Relaxed point defects in CaLa2Bi2 (P4/mbm)

Each is one defect in a periodic cell, named by the atoms that it adds and removes. Nearby atoms may have rearranged, and its site needn't be the most stable one. Unless it was free, the lattice is the bulk crystal's, which may come from another functional.

One Ca vacancy (Bi24Ca11La24), relaxed in PBEsol:
59
Lattice="8.6042 8.6042 0 0 17.2084 0 17.2084 17.2084 13.3013" pbc="T T T"
Bi 1.305 2.993 0
Ca 4.302 4.302 0
Bi 2.989 7.306 0
Ca 0 8.604 0
Bi 5.612 9.909 0
Bi 1.298 11.594 0
Ca 4.302 12.906 0
Bi 7.306 14.219 0
Bi 2.993 15.903 0
Bi 5.615 18.507 0
Bi 7.299 22.82 0
La 5.613 7.289 2.175
La 2.992 9.915 2.211
La 7.289 11.595 2.175
La 9.915 14.216 2.211
La 5.612 15.897 2.211
La 2.991 18.523 2.175
La 7.293 20.201 2.211
La 9.919 22.822 2.175
Bi 9.903 11.585 4.416
Ca 12.906 12.906 4.417
Bi 7.302 14.203 4.43
Bi 11.61 15.906 4.43
Ca 8.604 17.208 4.431
Bi 14.228 18.507 4.416
Bi 9.907 20.214 4.43
Ca 12.906 21.511 4.417
Bi 7.305 22.832 4.416
Bi 11.585 24.514 4.416
Bi 14.203 27.115 4.43
Ca 8.604 8.604 4.574
La 9.923 14.214 6.651
La 14.213 15.897 6.651
La 11.599 18.527 6.651
La 15.897 20.204 6.651
La 9.915 22.817 6.651
La 14.214 24.494 6.651
La 11.6 27.124 6.651
La 15.89 28.807 6.651
Ca 17.208 17.208 8.727
Ca 12.906 12.906 8.884
Bi 11.61 15.906 8.871
Bi 14.228 18.507 8.885
Bi 18.507 20.189 8.885
Ca 12.906 21.511 8.884
Bi 15.906 22.807 8.871
Bi 11.585 24.514 8.885
Ca 17.208 25.813 8.87
Bi 14.203 27.115 8.871
Bi 18.511 28.819 8.871
Bi 15.909 31.436 8.885
La 15.893 20.199 11.126
La 18.52 22.821 11.09
La 22.822 24.498 11.126
La 20.201 27.124 11.09
La 15.897 28.805 11.09
La 18.523 31.426 11.126
La 22.821 33.106 11.09
La 20.199 35.732 11.126

One La vacancy (Bi24Ca12La23), relaxed in PBEsol:
59
Lattice="8.6042 8.6042 0 0 17.2084 0 17.2084 17.2084 13.3013" pbc="T T T"
Ca 4.246 4.322 0.048
Bi 5.662 9.964 0.047
Bi 1.296 11.584 0.006
Ca 8.624 17.152 0.048
Bi 5.601 18.508 0.014
Bi 7.282 22.807 0.006
Bi 2.973 7.275 0.098
La 5.642 7.357 2.217
La 3.055 9.944 2.217
La 7.53 11.832 2.217
La 5.565 15.87 2.217
La 2.963 18.471 2.217
La 7.279 20.186 2.217
La 9.906 22.812 2.217
Bi 11.577 15.879 4.336
Ca 8.598 8.599 4.444
Ca 12.85 12.926 4.386
Ca 8.624 17.152 4.386
Bi 14.267 18.569 4.386
Bi 9.9 20.188 4.428
Ca 12.901 21.505 4.444
Bi 7.282 22.807 4.428
Bi 11.583 24.489 4.45
Bi 14.205 27.112 4.419
Bi 9.918 11.542 4.473
Bi 7.24 14.22 4.473
La 9.936 14.238 6.589
La 14.198 15.911 6.624
La 11.609 18.5 6.624
La 15.92 20.222 6.649
La 15.891 28.797 6.633
La 9.899 22.805 6.661
La 14.205 24.512 6.661
La 11.605 27.112 6.661
Ca 12.905 12.912 8.868
Bi 11.591 15.893 8.868
Ca 17.197 17.202 8.868
Bi 14.212 18.514 8.868
Bi 18.522 20.215 8.868
Ca 12.9 21.499 8.868
Bi 15.913 22.824 8.868
Bi 11.591 24.497 8.868
Ca 17.214 25.812 8.868
Bi 14.224 27.13 8.868
Bi 18.515 28.791 8.868
Bi 15.884 31.421 8.868
La 15.92 20.222 11.086
La 18.54 22.842 11.146
La 22.802 24.515 11.111
La 20.213 27.104 11.111
La 15.891 28.797 11.103
La 18.503 31.409 11.074
La 22.809 33.116 11.074
La 20.21 35.716 11.074
Ca 17.202 17.203 13.291
Bi 18.522 20.147 13.262
Ca 21.505 30.109 13.291
Bi 24.449 31.428 13.262
Bi 20.187 33.093 13.285

One Bi vacancy (Bi23Ca12La24), relaxed in PBEsol:
59
Lattice="8.6042 8.6042 0 0 17.2084 0 17.2084 17.2084 13.3013" pbc="T T T"
Bi 1.294 3.009 0
Ca 4.295 4.312 0
Ca 0.01 8.597 0
Ca 8.598 8.606 0
Bi 5.511 9.813 0
Bi 1.296 11.601 0
Ca 4.303 12.9 0
Bi 7.311 14.2 0
Bi 3.004 15.91 0
Bi 5.607 18.513 0
Bi 7.299 22.806 0
La 5.643 7.282 2.243
La 2.98 9.945 2.243
La 7.276 11.578 2.2
La 9.914 14.216 2.214
La 5.621 15.899 2.214
La 2.993 18.527 2.214
La 7.287 20.193 2.22
La 9.922 22.828 2.217
Ca 8.607 8.611 4.43
Bi 9.901 11.62 4.42
Ca 12.905 12.907 4.428
Bi 7.317 14.203 4.42
Bi 11.605 15.907 4.4
Ca 8.605 17.207 4.428
Bi 14.205 18.507 4.435
Bi 9.907 20.218 4.443
Ca 12.913 21.513 4.43
Bi 7.311 22.813 4.443
Bi 11.612 24.518 4.43
Bi 14.204 27.111 4.438
La 9.923 14.225 6.651
La 14.212 15.895 6.651
La 11.593 18.514 6.651
La 15.899 20.201 6.651
La 9.928 22.834 6.651
La 14.229 24.491 6.651
La 11.585 27.136 6.651
La 15.893 28.8 6.651
Ca 12.905 12.907 8.873
Bi 11.605 15.907 8.901
Ca 17.211 17.215 8.872
Bi 14.205 18.507 8.867
Bi 18.505 20.224 8.881
Ca 12.913 21.513 8.872
Bi 15.922 22.808 8.881
Bi 11.612 24.518 8.872
Ca 17.21 25.812 8.873
Bi 14.204 27.111 8.863
Bi 18.511 28.822 8.858
Bi 15.916 31.417 8.858
La 15.88 20.183 11.102
La 18.518 22.82 11.087
La 22.852 24.491 11.058
La 20.189 27.154 11.058
La 15.891 28.798 11.081
La 18.526 31.432 11.085
La 22.829 33.108 11.087
La 20.201 35.736 11.087
